Relaxed structures from a DFT study of CH3CH2C adsorbed on Si-terminated tetragonal MoSi2(112)

They can include metastable forms and reference structures, such as a clean host or a free molecule. Learned potentials proposed many of the starting structures, and made any amorphous part.

A slab (C3H5Mo24Si60), relaxed in rev-vdW-DF2 with the first 48 atoms held:
92
Lattice="12.8556 0 0 -3.222 9.6417 0 0 0 25" pbc="T T F"
Si 3.178 3.18 6
Si 9.606 3.18 6
Si -0.039 6.394 6
Si 6.389 6.394 6
Si 3.172 9.608 6
Si 9.6 9.608 6
Si 5.609 2.397 6.673
Si 12.036 2.397 6.673
Si 2.392 5.611 6.673
Si 8.82 5.611 6.673
Si -0.825 8.825 6.673
Si 5.603 8.825 6.673
Mo 1.581 1.583 7.321
Mo 8.009 1.583 7.321
Mo 4.793 4.797 7.321
Mo 11.22 4.797 7.321
Mo 1.576 8.011 7.321
Mo 8.004 8.011 7.321
Si 3.982 0.769 7.968
Si 10.41 0.769 7.968
Si 0.765 3.983 7.968
Si 7.193 3.983 7.968
Si 3.977 7.197 7.968
Si 10.404 7.197 7.968
Si 3.196 3.199 8.641
Si 9.624 3.199 8.641
Si -0.02 6.413 8.641
Si 6.407 6.413 8.641
Si 3.191 9.627 8.641
Si 9.619 9.627 8.641
Mo 5.597 2.385 9.289
Mo 12.024 2.385 9.289
Mo 2.38 5.599 9.289
Mo 8.808 5.599 9.289
Mo -0.836 8.813 9.289
Mo 5.591 8.813 9.289
Si 1.57 1.571 9.937
Si 7.997 1.571 9.937
Si 4.781 4.785 9.937
Si 11.209 4.785 9.937
Si 1.564 7.999 9.937
Si 7.992 7.999 9.937
Si 4 0.787 10.609
Si 10.428 0.787 10.609
Si 0.784 4.001 10.609
Si 7.212 4.001 10.609
Si 3.995 7.215 10.609
Si 10.423 7.215 10.609
Mo 3.183 3.189 11.266
Mo 9.61 3.191 11.258
Mo -0.024 6.402 11.282
Mo 6.4 6.409 11.267
Mo 3.179 9.614 11.257
Mo 9.627 9.627 11.316
Si 5.612 2.401 11.847
Si 8.824 5.606 11.841
Si 12.032 2.406 11.861
Si 2.397 5.601 11.853
Si -0.828 8.821 11.914
Si 5.606 8.821 11.857
Si 1.603 8.011 12.639
Si 1.613 1.622 12.662
Si 7.979 1.582 12.724
Si 4.786 4.797 12.732
Si 11.202 4.817 12.698
Si 7.974 8.009 12.719
Mo 4.031 0.804 13.161
Mo 10.426 0.821 13.165
Mo 0.794 4.023 13.175
Mo 7.226 4.016 13.17
Mo -2.414 7.222 13.191
Mo 4.011 7.24 13.176
Si 9.561 3.231 13.846
Si 12.692 0.068 13.857
Si 3.171 3.191 13.866
Si -0.032 6.408 13.894
Si 6.356 6.442 13.871
Si 3.133 9.626 13.857
Si 5.583 2.506 14.33
Si 2.42 5.677 14.335
Si 8.714 5.775 14.311
Si 11.862 2.682 14.355
Si -0.582 8.76 14.431
Si 5.495 9.051 14.354
C -2.355 8.7 14.983
H 8.976 8.168 16.422
C -2.802 8.415 16.409
H -2.276 7.516 16.778
H 0.145 0.85 17.014
C -2.534 9.594 17.349
H 1.76 0.201 17.371
H -2.856 9.361 18.375

A slab (C3H5Mo24Si60), relaxed in rev-vdW-DF2 with the first 48 atoms held:
92
Lattice="12.8556 0 0 -3.222 9.6417 0 0 0 25" pbc="T T F"
Si 3.178 3.18 6
Si 9.606 3.18 6
Si -0.039 6.394 6
Si 6.389 6.394 6
Si 3.172 9.608 6
Si 9.6 9.608 6
Si 5.609 2.397 6.673
Si 12.036 2.397 6.673
Si 2.392 5.611 6.673
Si 8.82 5.611 6.673
Si -0.825 8.825 6.673
Si 5.603 8.825 6.673
Mo 1.581 1.583 7.321
Mo 8.009 1.583 7.321
Mo 4.793 4.797 7.321
Mo 11.22 4.797 7.321
Mo 1.576 8.011 7.321
Mo 8.004 8.011 7.321
Si 3.982 0.769 7.968
Si 10.41 0.769 7.968
Si 0.765 3.983 7.968
Si 7.193 3.983 7.968
Si 3.977 7.197 7.968
Si 10.404 7.197 7.968
Si 3.196 3.199 8.641
Si 9.624 3.199 8.641
Si -0.02 6.413 8.641
Si 6.407 6.413 8.641
Si 3.191 9.627 8.641
Si 9.619 9.627 8.641
Mo 5.597 2.385 9.289
Mo 12.024 2.385 9.289
Mo 2.38 5.599 9.289
Mo 8.808 5.599 9.289
Mo -0.836 8.813 9.289
Mo 5.591 8.813 9.289
Si 1.57 1.571 9.937
Si 7.997 1.571 9.937
Si 4.781 4.785 9.937
Si 11.209 4.785 9.937
Si 1.564 7.999 9.937
Si 7.992 7.999 9.937
Si 4 0.787 10.609
Si 10.428 0.787 10.609
Si 0.784 4.001 10.609
Si 7.212 4.001 10.609
Si 3.995 7.215 10.609
Si 10.423 7.215 10.609
Mo 3.185 3.186 11.257
Mo 9.633 3.199 11.315
Mo -0.033 6.404 11.267
Mo 6.393 6.405 11.258
Mo 3.183 9.623 11.267
Mo 9.615 9.615 11.281
Si 2.395 5.616 11.847
Si 5.607 8.82 11.841
Si 5.611 2.394 11.856
Si 12.033 2.393 11.915
Si 8.815 5.62 11.861
Si -0.819 8.815 11.853
Si 1.609 1.583 12.639
Si 7.979 1.581 12.72
Si -1.603 4.836 12.662
Si 4.763 4.796 12.724
Si 1.57 8.011 12.732
Si 7.985 8.031 12.698
Mo 4.016 0.812 13.176
Mo 10.447 0.794 13.191
Mo 0.814 4.018 13.16
Mo 7.209 4.035 13.166
Mo 4.009 7.231 13.169
Mo 10.433 7.237 13.175
Si 6.345 6.445 13.846
Si 6.362 0.014 13.871
Si 3.139 3.198 13.857
Si 9.476 3.283 13.856
Si -0.045 6.405 13.866
Si 9.608 9.622 13.893
Si 2.369 5.718 14.33
Si -0.794 8.888 14.335
Si 5.5 8.986 14.311
Si -0.576 2.332 14.432
Si 5.502 2.62 14.353
Si 8.646 5.895 14.355
C 10.507 2.273 14.982
H 8.975 1.765 16.421
C 10.057 1.992 16.408
H 10.566 1.082 16.773
H 9.832 4.075 17.015
C 10.348 3.163 17.352
H 11.427 3.383 17.38
H 10.015 2.938 18.376

A slab (C3H5Mo24Si60), relaxed in rev-vdW-DF2 with the first 48 atoms held:
92
Lattice="12.8556 0 0 -3.222 9.6417 0 0 0 25" pbc="T T F"
Si 3.178 3.18 6
Si 9.606 3.18 6
Si -0.039 6.394 6
Si 6.389 6.394 6
Si 3.172 9.608 6
Si 9.6 9.608 6
Si 5.609 2.397 6.673
Si 12.036 2.397 6.673
Si 2.392 5.611 6.673
Si 8.82 5.611 6.673
Si -0.825 8.825 6.673
Si 5.603 8.825 6.673
Mo 1.581 1.583 7.321
Mo 8.009 1.583 7.321
Mo 4.793 4.797 7.321
Mo 11.22 4.797 7.321
Mo 1.576 8.011 7.321
Mo 8.004 8.011 7.321
Si 3.982 0.769 7.968
Si 10.41 0.769 7.968
Si 0.765 3.983 7.968
Si 7.193 3.983 7.968
Si 3.977 7.197 7.968
Si 10.404 7.197 7.968
Si 3.196 3.199 8.641
Si 9.624 3.199 8.641
Si -0.02 6.413 8.641
Si 6.407 6.413 8.641
Si 3.191 9.627 8.641
Si 9.619 9.627 8.641
Mo 5.597 2.385 9.289
Mo 12.024 2.385 9.289
Mo 2.38 5.599 9.289
Mo 8.808 5.599 9.289
Mo -0.836 8.813 9.289
Mo 5.591 8.813 9.289
Si 1.57 1.571 9.937
Si 7.997 1.571 9.937
Si 4.781 4.785 9.937
Si 11.209 4.785 9.937
Si 1.564 7.999 9.937
Si 7.992 7.999 9.937
Si 4 0.787 10.609
Si 10.428 0.787 10.609
Si 0.784 4.001 10.609
Si 7.212 4.001 10.609
Si 3.995 7.215 10.609
Si 10.423 7.215 10.609
Mo 3.205 3.199 11.317
Mo 9.613 3.186 11.256
Mo -0.035 6.405 11.258
Mo 6.394 6.403 11.267
Mo 3.187 9.615 11.278
Mo 9.611 9.623 11.267
Si 8.822 5.615 11.847
Si -0.82 8.82 11.84
Si 5.605 2.393 11.914
Si 12.039 2.394 11.856
Si 2.387 5.621 11.862
Si 5.608 8.815 11.853
Si 8.037 1.584 12.636
Si 1.551 1.581 12.72
Si 4.824 4.834 12.664
Si 11.191 4.797 12.724
Si 1.558 8.031 12.701
Si 7.997 8.01 12.732
Mo 4.02 0.792 13.191
Mo 10.443 0.812 13.177
Mo 0.781 4.035 13.166
Mo 7.242 4.018 13.161
Mo 4.005 7.236 13.176
Mo 10.436 7.229 13.169
Si -0.08 6.445 13.846
Si 12.789 0.014 13.871
Si 9.565 3.197 13.858
Si 3.048 3.275 13.858
Si 6.383 6.404 13.865
Si 3.183 9.623 13.884
Si 8.796 5.718 14.33
Si 5.635 8.886 14.337
Si -0.932 8.984 14.307
Si 5.848 2.329 14.428
Si 11.927 2.623 14.352
Si 2.224 5.885 14.357
C 4.079 2.277 14.996
H 2.555 1.741 16.432
C 3.627 2.01 16.426
H 1.134 9.604 16.627
H 3.709 2.954 16.999
C 4.432 0.929 17.149
H 5.5 1.2 17.201
H 4.068 0.796 18.178

A slab (C3H5Mo24Si60), relaxed in rev-vdW-DF2 with the first 48 atoms held:
92
Lattice="12.8556 0 0 -3.222 9.6417 0 0 0 25" pbc="T T F"
Si 3.178 3.18 6
Si 9.606 3.18 6
Si -0.039 6.394 6
Si 6.389 6.394 6
Si 3.172 9.608 6
Si 9.6 9.608 6
Si 5.609 2.397 6.673
Si 12.036 2.397 6.673
Si 2.392 5.611 6.673
Si 8.82 5.611 6.673
Si -0.825 8.825 6.673
Si 5.603 8.825 6.673
Mo 1.581 1.583 7.321
Mo 8.009 1.583 7.321
Mo 4.793 4.797 7.321
Mo 11.22 4.797 7.321
Mo 1.576 8.011 7.321
Mo 8.004 8.011 7.321
Si 3.982 0.769 7.968
Si 10.41 0.769 7.968
Si 0.765 3.983 7.968
Si 7.193 3.983 7.968
Si 3.977 7.197 7.968
Si 10.404 7.197 7.968
Si 3.196 3.199 8.641
Si 9.624 3.199 8.641
Si -0.02 6.413 8.641
Si 6.407 6.413 8.641
Si 3.191 9.627 8.641
Si 9.619 9.627 8.641
Mo 5.597 2.385 9.289
Mo 12.024 2.385 9.289
Mo 2.38 5.599 9.289
Mo 8.808 5.599 9.289
Mo -0.836 8.813 9.289
Mo 5.591 8.813 9.289
Si 1.57 1.571 9.937
Si 7.997 1.571 9.937
Si 4.781 4.785 9.937
Si 11.209 4.785 9.937
Si 1.564 7.999 9.937
Si 7.992 7.999 9.937
Si 4 0.787 10.609
Si 10.428 0.787 10.609
Si 0.784 4.001 10.609
Si 7.212 4.001 10.609
Si 3.995 7.215 10.609
Si 10.423 7.215 10.609
Mo 3.206 3.199 11.324
Mo 9.612 3.186 11.255
Mo -0.035 6.406 11.258
Mo 6.395 6.404 11.265
Mo 3.186 9.615 11.281
Mo 9.61 9.621 11.263
Si 8.825 5.616 11.844
Si -0.823 8.822 11.838
Si 5.605 2.393 11.907
Si 12.039 2.393 11.856
Si 2.387 5.619 11.863
Si 5.608 8.814 11.853
Si 8.039 1.583 12.639
Si 1.55 1.578 12.725
Si 4.825 4.834 12.662
Si 11.192 4.794 12.726
Si 1.557 8.03 12.701
Si 7.998 8.01 12.732
Mo 4.018 0.793 13.199
Mo 10.443 0.811 13.174
Mo 0.781 4.035 13.164
Mo 7.246 4.02 13.157
Mo -2.416 7.231 13.171
Mo 4.005 7.235 13.176
Si -0.078 6.441 13.844
Si 12.794 0.015 13.863
Si 9.571 3.198 13.855
Si 3.043 3.272 13.877
Si 6.383 6.404 13.864
Si 3.183 9.619 13.891
Si 8.798 5.716 14.327
Si 5.636 8.886 14.336
Si -0.914 8.971 14.305
Si 5.857 2.332 14.402
Si 11.935 2.609 14.354
Si 2.224 5.885 14.358
C 4.101 2.3 15.007
H 1.812 1.117 16.282
C 3.79 2.024 16.473
H 1.778 2.859 16.626
H 4.311 1.096 16.772
C 2.313 1.923 16.845
H 4.247 2.832 17.075
H 2.198 1.704 17.917

A slab (C3H5Mo24Si60), relaxed in rev-vdW-DF2 with the first 48 atoms held:
92
Lattice="12.8556 0 0 -3.222 9.6417 0 0 0 25" pbc="T T F"
Si 3.178 3.18 6
Si 9.606 3.18 6
Si -0.039 6.394 6
Si 6.389 6.394 6
Si 3.172 9.608 6
Si 9.6 9.608 6
Si 5.609 2.397 6.673
Si 12.036 2.397 6.673
Si 2.392 5.611 6.673
Si 8.82 5.611 6.673
Si -0.825 8.825 6.673
Si 5.603 8.825 6.673
Mo 1.581 1.583 7.321
Mo 8.009 1.583 7.321
Mo 4.793 4.797 7.321
Mo 11.22 4.797 7.321
Mo 1.576 8.011 7.321
Mo 8.004 8.011 7.321
Si 3.982 0.769 7.968
Si 10.41 0.769 7.968
Si 0.765 3.983 7.968
Si 7.193 3.983 7.968
Si 3.977 7.197 7.968
Si 10.404 7.197 7.968
Si 3.196 3.199 8.641
Si 9.624 3.199 8.641
Si -0.02 6.413 8.641
Si 6.407 6.413 8.641
Si 3.191 9.627 8.641
Si 9.619 9.627 8.641
Mo 5.597 2.385 9.289
Mo 12.024 2.385 9.289
Mo 2.38 5.599 9.289
Mo 8.808 5.599 9.289
Mo -0.836 8.813 9.289
Mo 5.591 8.813 9.289
Si 1.57 1.571 9.937
Si 7.997 1.571 9.937
Si 4.781 4.785 9.937
Si 11.209 4.785 9.937
Si 1.564 7.999 9.937
Si 7.992 7.999 9.937
Si 4 0.787 10.609
Si 10.428 0.787 10.609
Si 0.784 4.001 10.609
Si 7.212 4.001 10.609
Si 3.995 7.215 10.609
Si 10.423 7.215 10.609
Mo 3.184 3.19 11.266
Mo 9.61 3.193 11.258
Mo -0.025 6.401 11.281
Mo 6.399 6.407 11.263
Mo 3.179 9.614 11.255
Mo 9.628 9.627 11.325
Si 5.613 2.402 11.844
Si 8.822 5.609 11.838
Si 12.031 2.405 11.863
Si 2.397 5.601 11.853
Si -0.829 8.821 11.907
Si 5.606 8.821 11.855
Si 1.605 8.01 12.638
Si 1.613 1.621 12.662
Si 7.98 1.581 12.725
Si 4.787 4.797 12.732
Si 11.202 4.816 12.701
Si 7.972 8.006 12.725
Mo 4.034 0.806 13.157
Mo 10.426 0.822 13.164
Mo 0.794 4.022 13.176
Mo 7.227 4.017 13.171
Mo 4.01 7.239 13.175
Mo 10.44 7.221 13.198
Si 9.566 3.228 13.845
Si 12.687 0.057 13.878
Si 3.172 3.19 13.864
Si -0.029 6.406 13.891
Si 6.36 6.443 13.863
Si 3.136 9.626 13.856
Si 5.586 2.503 14.327
Si 2.425 5.672 14.336
Si 8.73 5.758 14.306
Si 11.869 2.671 14.358
Si -0.576 8.759 14.402
Si 5.499 9.041 14.351
C -2.331 8.727 15.007
H 8.241 7.539 16.282
C -2.64 8.452 16.474
H 8.202 9.281 16.628
H -2.115 7.527 16.774
C 8.74 8.346 16.847
H -2.185 9.263 17.075
H 8.625 8.126 17.919
